Relaxed crystal structures

LiSiBO4 (Pc), relaxed in r2SCAN:
{"group": "Pc", "cell": {"a": 6.207, "b": 4.631, "c": 9.176, "beta": 90.22}, "sites": [["Li", "2a", 0.5, 0.0279, 0.998], ["Li", "2a", 0.0015, 0.5719, 0.2429], ["Si", "2a", 0.0013, 0.0305, -0.0016], ["Si", "2a", 0.5012, 0.5834, 0.2475], ["B", "2a", 0.2511, 0.5295, -0.0027], ["B", "2a", 0.7512, 0.0817, 0.2485], ["O", "2a", 0.0602, 0.3628, 0.9551], ["O", "2a", 0.7847, 0.9561, 0.9056], ["O", "2a", 0.2135, 0.8358, 0.9632], ["O", "2a", 0.9443, 0.9821, 0.1701], ["O", "2a", 0.5614, 0.9141, 0.2021], ["O", "2a", 0.2878, 0.491, 0.1552], ["O", "2a", 0.7138, 0.3876, 0.2148], ["O", "2a", 0.4426, 0.5732, 0.42]]}

LiSi2O3N (Pc), relaxed in r2SCAN:
{"group": "Pn", "cell": {"a": 6.46, "b": 5.111, "c": 4.738, "beta": 90.2}, "sites": [["Li", "2a", 0.125, 0.1733, 0.53], ["Si", "2a", 0.1338, 0.8189, 0.0439], ["Si", "2a", 0.3702, 0.3133, 0.0437], ["O", "2a", 0.0864, 0.7757, 0.3846], ["O", "2a", 0.9248, 0.705, 0.8844], ["N", "2a", 0.1729, 0.1268, 0.9556], ["O", "2a", 0.3355, 0.627, 0.9779]]}

MgBeSiO4 (Pc), relaxed in r2SCAN:
{"group": "Pn", "cell": {"a": 6.261, "b": 4.889, "c": 4.739, "beta": 90.39}, "sites": [["Mg", "2a", 0.123, 0.1972, 0.51], ["Si", "2a", 0.1256, 0.8147, 0.0204], ["Be", "2a", 0.3753, 0.3123, 0.0186], ["O", "2a", 0.0826, 0.8146, 0.3597], ["O", "2a", 0.9089, 0.7174, 0.8581], ["O", "2a", 0.1702, 0.1309, 0.9216], ["O", "2a", 0.3376, 0.6333, 0.9472]]}

LiSiBO4 (Pc), relaxed in r2SCAN:
{"group": "Pn", "cell": {"a": 6.208, "b": 4.626, "c": 13.77, "beta": 90.15}, "sites": [["Li", "2a", 0.499, 0.2543, 0], ["Li", "2a", 0.0006, 0.8047, 0.1643], ["Li", "2a", 0.501, 0.3448, 0.3289], ["Si", "2a", 0.0002, 0.2567, -0.0014], ["Si", "2a", 0.5006, 0.8046, 0.1659], ["Si", "2a", 0.0008, 0.3576, 0.3319], ["B", "2a", 0.2504, 0.7564, 0.9984], ["B", "2a", 0.751, 0.3041, 0.1656], ["B", "2a", 0.25, 0.8553, 0.3323], ["O", "2a", 0.0593, 0.5895, 0.9702], ["O", "2a", 0.7832, 0.183, 0.9371], ["O", "2a", 0.213, 0.0628, 0.9752], ["O", "2a", 0.9423, 0.2048, 0.1128], ["O", "2a", 0.5592, 0.1376, 0.1375], ["O", "2a", 0.287, 0.7185, 0.1035], ["O", "2a", 0.7136, 0.6106, 0.1428], ["O", "2a", 0.4434, 0.7551, 0.2803], ["O", "2a", 0.0604, 0.6883, 0.3011], ["O", "2a", 0.7878, 0.2634, 0.2704], ["O", "2a", 0.2135, 0.1617, 0.31], ["O", "2a", 0.9419, 0.3474, 0.4468]]}
